Relaxed structures from a DFT study of interstitial Ga inside the layer in free-standing monolayer GaTe

They can include metastable forms and reference structures, such as a clean host or a free molecule. Learned potentials proposed many of the starting structures, and made any amorphous part.

A slab (Ga73Te72, charge -1), relaxed in HSE06:
145
Lattice="24.5458 0 0 -12.2729 21.2573 0 0 0 21" pbc="T T F"
Te 0.006 2.414 7.921
Te -10.115 20.029 7.939
Te 8.2 2.356 8.047
Te 12.277 2.364 8.037
Te -2.049 5.906 8.033
Te 2.054 5.907 8.028
Te 6.143 5.908 8.043
Te 10.232 5.908 8.04
Te 14.32 5.908 8.041
Te 18.408 5.906 8.047
Te -4.092 9.442 8.038
Te 0.002 9.435 8.044
Te 4.096 9.443 8.038
Te 8.187 9.453 8.037
Te 12.276 9.455 8.037
Te 16.365 9.451 8.039
Te -6.128 12.984 8.031
Te -2.041 12.982 8.032
Te 2.045 12.983 8.032
Te 6.132 12.985 8.03
Te 10.227 12.999 8.033
Te 14.324 12.999 8.035
Te -8.153 16.524 8.042
Te -4.084 16.53 8.046
Te 0.002 16.527 8.04
Te 4.089 16.53 8.048
Te 8.157 16.524 8.046
Te 12.273 16.542 8.035
Te 10.128 20.03 7.952
Te -2.034 20.072 8.035
Te 2.042 20.072 8.035
Te 4.129 2.35 8.056
Te 20.424 2.347 8.058
Te 16.355 2.358 8.051
Te -6.118 20.084 8.054
Te 6.125 20.083 8.058
Ga 12.284 21.21 9.081
Ga 2.047 3.489 9.276
Ga 6.158 3.547 9.298
Ga 10.236 3.544 9.292
Ga 14.317 3.544 9.293
Ga 18.397 3.545 9.304
Ga 22.507 3.487 9.274
Ga -4.077 7.077 9.293
Ga 0.003 7.058 9.289
Ga 4.081 7.077 9.29
Ga 8.184 7.091 9.289
Ga 12.275 7.093 9.288
Ga 16.367 7.09 9.292
Ga -6.129 10.629 9.288
Ga -2.043 10.62 9.285
Ga 2.046 10.62 9.284
Ga 6.135 10.629 9.286
Ga 10.229 10.641 9.286
Ga 14.322 10.641 9.286
Ga -8.167 14.169 9.289
Ga -4.084 14.165 9.285
Ga 0.002 14.163 9.285
Ga 4.088 14.164 9.286
Ga 8.172 14.167 9.289
Ga 12.275 14.184 9.284
Ga -10.208 17.72 9.274
Ga -6.122 17.735 9.3
Ga -2.04 17.713 9.29
Ga 2.044 17.713 9.291
Ga 6.126 17.734 9.303
Ga 10.212 17.718 9.281
Ga -4.08 21.244 9.296
Ga 4.086 21.245 9.298
Ga 0.003 21.255 9.284
Ga 4.065 0.02 9.368
Ga 20.485 0.018 9.37
Ga 1.526 0.735 11.012
Ga 23.035 0.719 11.021
Ga 12.275 -0.001 11.734
Ga 6.161 3.548 11.749
Ga 10.237 3.547 11.743
Ga 14.312 3.548 11.745
Ga 2.069 3.564 11.727
Ga 22.48 3.556 11.724
Ga -4.084 7.09 11.747
Ga 0 7.072 11.746
Ga 4.084 7.087 11.744
Ga 8.184 7.095 11.741
Ga 12.274 7.098 11.74
Ga 16.363 7.095 11.744
Ga -6.135 10.636 11.739
Ga -2.044 10.622 11.737
Ga 2.045 10.621 11.736
Ga 6.137 10.634 11.737
Ga 10.23 10.65 11.738
Ga 14.319 10.649 11.739
Ga -8.17 14.183 11.74
Ga -4.081 14.157 11.737
Ga 0.001 14.16 11.738
Ga 4.083 14.156 11.737
Ga 8.171 14.179 11.74
Ga 12.275 14.209 11.736
Ga -2.039 17.71 11.743
Ga 2.04 17.71 11.744
Ga -10.207 17.783 11.728
Ga 10.204 17.777 11.734
Ga -4.045 21.246 11.749
Ga 18.391 3.546 11.755
Ga -6.112 17.709 11.756
Ga 6.113 17.709 11.759
Ga -8.048 21.179 11.835
Ga 4.048 21.246 11.75
Ga 8.054 21.181 11.837
Te 0.003 2.342 12.94
Te 4.126 2.364 12.985
Te 8.205 2.361 12.996
Te 12.274 2.361 12.994
Te 16.343 2.36 12.999
Te 20.425 2.363 12.993
Te -2.053 5.932 13.017
Te 2.053 5.934 13.021
Te 6.144 5.917 12.993
Te 10.232 5.914 12.991
Te 14.315 5.914 12.993
Te 18.403 5.917 12.996
Te 0 9.446 12.985
Te -4.096 9.456 12.992
Te 4.098 9.453 12.988
Te 8.188 9.46 12.987
Te 12.274 9.462 12.987
Te 16.36 9.461 12.989
Te -6.131 12.992 12.994
Te -2.04 12.979 12.992
Te 2.041 12.978 12.991
Te 6.132 12.988 12.993
Te 10.231 13.011 12.985
Te 14.318 13.011 12.985
Te -8.178 16.538 12.979
Te -4.071 16.508 12.993
Te 0 16.519 12.991
Te 4.071 16.507 12.994
Te 8.176 16.532 12.982
Te 12.275 16.579 12.954
Te -10.176 20.093 12.994
Te -2.011 20.069 13.002
Te 2.013 20.069 13.003
Te 10.173 20.082 13.005
Te -5.99 20.027 13.079
Te 5.995 20.028 13.078

A slab (Ga73Te72, charge +1), relaxed in rev-vdW-DF2:
145
Lattice="24.6431 0 0 -12.3216 21.3416 0 0 0 21" pbc="T T F"
Te 2.054 6.02 7.945
Te -6.081 20.11 7.945
Te 10.186 20.108 7.945
Te -0.011 2.378 8.039
Te 4.12 2.378 8.034
Te 8.227 2.369 7.987
Te 12.326 2.372 7.989
Te 16.424 2.372 7.989
Te 20.523 2.369 7.986
Te -2.058 5.94 7.986
Te 6.165 5.94 7.987
Te 10.271 5.929 7.99
Te 14.375 5.929 7.989
Te 18.48 5.929 7.99
Te -4.111 9.488 7.989
Te -0.007 9.504 7.991
Te 4.114 9.504 7.991
Te 8.218 9.488 7.989
Te 12.323 9.484 7.989
Te 16.427 9.484 7.988
Te -6.16 13.038 7.989
Te -2.052 13.043 7.983
Te 2.053 13.046 7.989
Te 6.158 13.043 7.983
Te 10.267 13.037 7.989
Te 14.375 13.039 7.99
Te -8.206 16.589 7.986
Te -4.094 16.583 7.991
Te 0.004 16.596 7.989
Te 4.103 16.596 7.989
Te 8.201 16.582 7.991
Te 12.313 16.589 7.987
Te -10.268 20.143 8.039
Te -2.033 20.152 7.99
Te 2.053 20.153 7.983
Te 6.14 20.152 7.991
Ga 2.057 3.705 9.237
Ga -8.085 21.27 9.237
Ga 12.19 21.266 9.235
Ga 8.252 0.001 9.269
Ga 12.337 0.004 9.271
Ga 16.412 0.005 9.271
Ga 20.496 0.002 9.269
Ga 6.203 3.581 9.273
Ga 10.282 3.562 9.271
Ga 14.375 3.563 9.271
Ga 18.468 3.562 9.271
Ga 22.547 3.581 9.273
Ga -0.02 7.145 9.27
Ga 4.128 7.146 9.269
Ga 8.226 7.123 9.271
Ga 12.326 7.116 9.271
Ga 16.424 7.116 9.271
Ga 20.524 7.123 9.271
Ga -2.066 10.682 9.271
Ga 2.054 10.681 9.271
Ga 6.173 10.682 9.271
Ga 10.273 10.667 9.271
Ga 14.375 10.666 9.271
Ga 18.477 10.667 9.271
Ga -4.103 14.211 9.271
Ga -0.001 14.227 9.271
Ga 4.108 14.227 9.271
Ga 8.21 14.21 9.271
Ga 12.319 14.212 9.271
Ga 16.431 14.213 9.271
Ga 10.25 17.749 9.27
Ga 14.375 17.735 9.274
Ga -6.143 17.751 9.27
Ga -2.044 17.779 9.271
Ga 2.053 17.786 9.271
Ga 6.151 17.778 9.271
Ga 2.045 1.181 10.507
Ga 8.254 0.001 11.729
Ga 12.338 0.004 11.728
Ga 16.412 0.005 11.728
Ga 20.495 0.002 11.729
Ga 6.203 3.581 11.725
Ga 10.282 3.562 11.729
Ga 14.375 3.563 11.728
Ga 18.468 3.562 11.729
Ga 22.546 3.581 11.725
Ga -0.021 7.146 11.73
Ga 4.128 7.146 11.729
Ga 8.226 7.123 11.729
Ga 12.326 7.116 11.728
Ga 16.424 7.116 11.728
Ga 20.524 7.123 11.729
Ga -2.066 10.682 11.728
Ga 2.054 10.682 11.728
Ga 6.173 10.682 11.728
Ga 10.273 10.667 11.728
Ga 14.375 10.666 11.728
Ga 18.477 10.667 11.728
Ga -4.103 14.211 11.728
Ga -0.001 14.226 11.728
Ga 4.108 14.226 11.728
Ga 8.21 14.21 11.728
Ga 12.319 14.212 11.729
Ga 16.431 14.213 11.729
Ga 10.25 17.748 11.729
Ga 14.375 17.735 11.726
Ga -6.143 17.75 11.73
Ga -2.044 17.779 11.728
Ga 2.053 17.786 11.728
Ga 6.15 17.778 11.727
Ga 2.056 3.709 11.76
Ga -8.081 21.267 11.76
Ga 12.186 21.263 11.762
Te -0.011 2.377 12.958
Te 4.119 2.377 12.962
Te 8.226 2.369 13.013
Te 12.326 2.372 13.01
Te 16.424 2.372 13.01
Te 20.523 2.369 13.013
Te -2.058 5.939 13.013
Te 6.165 5.939 13.012
Te 10.271 5.929 13.01
Te 14.375 5.929 13.011
Te 18.479 5.929 13.009
Te -4.111 9.488 13.01
Te -0.007 9.504 13.008
Te 4.115 9.505 13.008
Te 8.217 9.488 13.011
Te 12.323 9.484 13.011
Te 16.427 9.484 13.011
Te -6.16 13.037 13.01
Te -2.052 13.043 13.016
Te 2.053 13.046 13.01
Te 6.158 13.043 13.016
Te 10.267 13.037 13.01
Te 14.375 13.039 13.009
Te -8.206 16.589 13.013
Te -4.094 16.582 13.008
Te 0.004 16.596 13.009
Te 4.103 16.596 13.009
Te 8.2 16.582 13.008
Te 12.313 16.589 13.013
Te -10.268 20.144 12.959
Te -2.033 20.152 13.008
Te 2.053 20.153 13.016
Te 6.139 20.152 13.008
Te 2.054 6.022 13.055
Te -6.079 20.109 13.055
Te 10.184 20.107 13.055

A slab (Ga73Te72, net moment 1 μB), relaxed in rev-vdW-DF2:
145
Lattice="24.6431 0 0 -12.3216 21.3416 0 0 0 21" pbc="T T F"
Te -0.006 2.468 7.883
Te 10.169 20.102 7.916
Te 4.129 2.358 8.048
Te 8.221 2.367 8.035
Te 12.321 2.373 8.028
Te 16.421 2.371 8.028
Te 20.517 2.355 8.046
Te -2.067 5.944 8.029
Te 6.164 5.933 8.028
Te 10.268 5.929 8.029
Te 14.372 5.93 8.028
Te 18.477 5.929 8.026
Te 2.063 5.955 8.009
Te -4.113 9.491 8.021
Te -0.002 9.486 8.026
Te 4.112 9.49 8.025
Te 8.216 9.487 8.027
Te 12.321 9.488 8.027
Te 16.427 9.487 8.027
Te -6.16 13.041 8.024
Te -2.053 13.04 8.023
Te 2.052 13.04 8.024
Te 6.157 13.04 8.02
Te 10.266 13.042 8.023
Te 14.377 13.045 8.026
Te -8.198 16.592 8.033
Te -4.106 16.597 8.039
Te -0.001 16.596 8.03
Te 4.103 16.596 8.03
Te 8.2 16.589 8.035
Te 12.321 16.594 8.025
Te -10.204 20.117 8.002
Te -2.051 20.152 8.028
Te 2.047 20.151 8.02
Te -6.155 20.154 8.055
Te 6.149 20.159 8.051
Ga 24.582 0.034 9.029
Ga 12.323 -0.001 9.301
Ga 16.41 0 9.308
Ga 22.588 3.541 9.278
Ga 2.053 3.555 9.265
Ga 6.178 3.567 9.311
Ga 10.272 3.559 9.309
Ga 14.371 3.56 9.307
Ga 18.466 3.562 9.31
Ga 0.001 7.112 9.298
Ga 4.11 7.122 9.304
Ga 8.217 7.118 9.307
Ga 12.32 7.118 9.305
Ga 16.425 7.116 9.305
Ga 20.525 7.125 9.304
Ga -6.163 10.673 9.304
Ga -2.057 10.67 9.301
Ga 2.054 10.67 9.301
Ga 6.163 10.675 9.305
Ga 10.268 10.674 9.305
Ga 14.374 10.674 9.304
Ga -8.21 14.221 9.31
Ga -4.105 14.22 9.305
Ga -0.001 14.223 9.304
Ga 4.106 14.222 9.303
Ga 8.209 14.216 9.306
Ga 12.319 14.223 9.305
Ga -6.154 17.784 9.324
Ga -2.051 17.783 9.31
Ga 2.051 17.784 9.306
Ga 6.15 17.785 9.314
Ga 10.262 17.779 9.294
Ga 14.381 17.757 9.314
Ga -4.096 21.337 9.315
Ga 8.227 21.337 9.346
Ga 4.115 0.013 9.379
Ga 1.603 0.728 10.999
Ga 23.327 0.589 11.218
Ga -2.071 3.595 11.742
Ga 2.069 3.611 11.733
Ga 12.328 0 11.757
Ga 16.384 0 11.762
Ga 6.182 3.566 11.766
Ga 10.274 3.561 11.766
Ga 14.371 3.563 11.764
Ga 18.464 3.564 11.765
Ga 0.001 7.12 11.757
Ga 4.116 7.128 11.761
Ga 8.219 7.121 11.764
Ga 12.321 7.12 11.762
Ga 16.424 7.119 11.762
Ga 20.52 7.133 11.759
Ga -6.165 10.676 11.761
Ga -2.056 10.667 11.758
Ga 2.055 10.669 11.758
Ga 6.165 10.677 11.761
Ga 10.27 10.679 11.762
Ga 14.373 10.679 11.761
Ga -8.208 14.228 11.766
Ga -4.099 14.209 11.761
Ga 0.001 14.219 11.76
Ga 4.103 14.216 11.76
Ga 8.209 14.222 11.762
Ga 12.322 14.24 11.762
Ga -10.248 17.817 11.768
Ga -6.142 17.756 11.783
Ga -2.046 17.779 11.767
Ga 2.052 17.781 11.764
Ga 6.144 17.768 11.771
Ga 10.259 17.813 11.754
Ga -4.058 21.336 11.771
Ga 8.121 21.287 11.827
Ga -8.072 21.256 11.872
Te -0.003 2.373 13.004
Te 4.119 2.376 13.025
Te 8.226 2.37 13.047
Te 12.323 2.37 13.041
Te 16.418 2.371 13.045
Te 20.525 2.373 13.027
Te 6.165 5.936 13.043
Te 10.27 5.933 13.042
Te 14.372 5.933 13.041
Te 18.477 5.934 13.043
Te -2.068 5.961 13.037
Te -4.114 9.495 13.042
Te -0.001 9.486 13.035
Te 4.113 9.494 13.04
Te 8.218 9.492 13.04
Te 12.322 9.491 13.039
Te 16.426 9.49 13.039
Te -6.158 13.039 13.044
Te -2.048 13.031 13.042
Te 2.052 13.034 13.04
Te 6.159 13.042 13.045
Te 10.27 13.05 13.04
Te 14.374 13.05 13.039
Te -8.212 16.591 13.047
Te -4.086 16.572 13.047
Te 0.004 16.588 13.041
Te 4.095 16.58 13.044
Te 8.216 16.594 13.028
Te 12.321 16.621 13.019
Te -10.249 20.167 13.021
Te 2.061 5.963 13.054
Te -6.026 20.102 13.117
Te -2.021 20.15 13.05
Te 2.034 20.15 13.05
Te 6.061 20.127 13.076
Te 10.203 20.126 13.103

A slab (Ga73Te72, charge -1), relaxed in rev-vdW-DF2:
145
Lattice="24.6431 0 0 -12.3216 21.3416 0 0 0 21" pbc="T T F"
Te 0.001 2.41 7.881
Te -10.145 20.107 7.898
Te 10.143 20.107 7.894
Te 4.142 2.356 8.034
Te 8.228 2.366 8.027
Te 12.321 2.373 8.016
Te 16.414 2.366 8.024
Te 20.501 2.356 8.033
Te -2.059 5.932 8
Te 2.059 5.932 8.001
Te 6.165 5.932 8.018
Te 10.268 5.931 8.018
Te 14.374 5.93 8.018
Te 18.477 5.932 8.017
Te -4.111 9.481 8.012
Te 0 9.473 8.02
Te 4.11 9.481 8.013
Te 8.216 9.489 8.014
Te 12.321 9.492 8.012
Te 16.426 9.49 8.014
Te -6.153 13.035 8.004
Te -2.051 13.035 8.007
Te 2.05 13.034 8.007
Te 6.153 13.035 8.003
Te 10.264 13.049 8.004
Te 14.378 13.05 8.005
Te -8.184 16.587 8.017
Te -4.103 16.596 8.026
Te -0.001 16.592 8.018
Te 4.1 16.595 8.023
Te 8.183 16.586 8.016
Te 12.32 16.609 8.001
Te -6.144 20.165 8.034
Te -2.043 20.151 8.014
Te 2.042 20.15 8.012
Te 6.142 20.163 8.033
Ga 12.32 21.255 9.092
Ga 12.322 -0.002 9.289
Ga 2.04 3.504 9.259
Ga 22.605 3.504 9.257
Ga 6.176 3.562 9.3
Ga 10.273 3.558 9.297
Ga 14.371 3.557 9.296
Ga 18.466 3.562 9.299
Ga -4.095 7.105 9.288
Ga 0 7.086 9.286
Ga 4.094 7.106 9.289
Ga 8.213 7.119 9.292
Ga 12.321 7.121 9.29
Ga 16.429 7.119 9.292
Ga -6.157 10.672 9.287
Ga -2.054 10.663 9.284
Ga 2.053 10.663 9.284
Ga 6.157 10.672 9.287
Ga 10.267 10.684 9.285
Ga 14.375 10.684 9.285
Ga -8.202 14.223 9.287
Ga -4.103 14.219 9.287
Ga -0.001 14.218 9.287
Ga 4.102 14.219 9.285
Ga 8.201 14.223 9.286
Ga 12.321 14.243 9.277
Ga -10.25 17.796 9.265
Ga -6.149 17.804 9.303
Ga -2.05 17.783 9.295
Ga 2.049 17.783 9.294
Ga 6.147 17.802 9.301
Ga 10.248 17.798 9.263
Ga -4.096 21.328 9.3
Ga 4.094 21.328 9.298
Ga 4.086 0.01 9.37
Ga 20.556 0.007 9.366
Ga 1.548 0.75 10.993
Ga 23.094 0.75 10.994
Ga -2.061 3.596 11.72
Ga 2.065 3.6 11.722
Ga -4.101 7.12 11.746
Ga 0 7.106 11.748
Ga 4.103 7.122 11.748
Ga 8.215 7.121 11.749
Ga 12.322 7.124 11.747
Ga 16.428 7.121 11.748
Ga -6.162 10.679 11.743
Ga -2.054 10.665 11.741
Ga 2.055 10.665 11.74
Ga 6.163 10.68 11.742
Ga 10.27 10.691 11.742
Ga 14.374 10.691 11.742
Ga -8.204 14.238 11.742
Ga -4.098 14.209 11.743
Ga 0 14.215 11.745
Ga 4.099 14.21 11.742
Ga 8.205 14.238 11.741
Ga 12.321 14.264 11.732
Ga -10.252 17.859 11.723
Ga 10.251 17.861 11.722
Ga 0.001 21.339 11.743
Ga 6.178 3.559 11.755
Ga 10.275 3.56 11.753
Ga 14.37 3.56 11.752
Ga 18.465 3.558 11.753
Ga -6.139 17.776 11.764
Ga -2.048 17.779 11.753
Ga 2.048 17.779 11.752
Ga 6.139 17.775 11.761
Ga 8.079 21.242 11.848
Ga -4.062 21.329 11.757
Ga 4.062 21.328 11.755
Ga -8.077 21.244 11.852
Te 0.003 2.356 12.959
Te 4.127 2.37 13.003
Te 8.232 2.368 13.029
Te 12.323 2.369 13.028
Te 16.413 2.367 13.029
Te 20.519 2.369 12.999
Te 6.165 5.937 13.025
Te 10.272 5.936 13.024
Te 14.373 5.936 13.024
Te 18.479 5.937 13.023
Te -2.061 5.964 13.049
Te -4.115 9.493 13.019
Te 0 9.486 13.013
Te 4.116 9.495 13.019
Te 8.22 9.497 13.018
Te 12.322 9.499 13.017
Te 16.424 9.497 13.018
Te -6.158 13.042 13.025
Te -2.049 13.029 13.024
Te 2.05 13.029 13.023
Te 6.159 13.044 13.024
Te 10.272 13.062 13.012
Te 14.372 13.063 13.012
Te -8.22 16.605 13.003
Te -4.089 16.569 13.025
Te 0 16.583 13.024
Te 4.089 16.57 13.025
Te 8.219 16.605 13.002
Te 12.32 16.645 12.971
Te -2.02 20.148 13.036
Te 2.022 20.148 13.037
Te -10.239 20.175 13.014
Te 10.238 20.175 13.015
Te 2.062 5.966 13.051
Te -6.009 20.1 13.119
Te 6.01 20.1 13.115
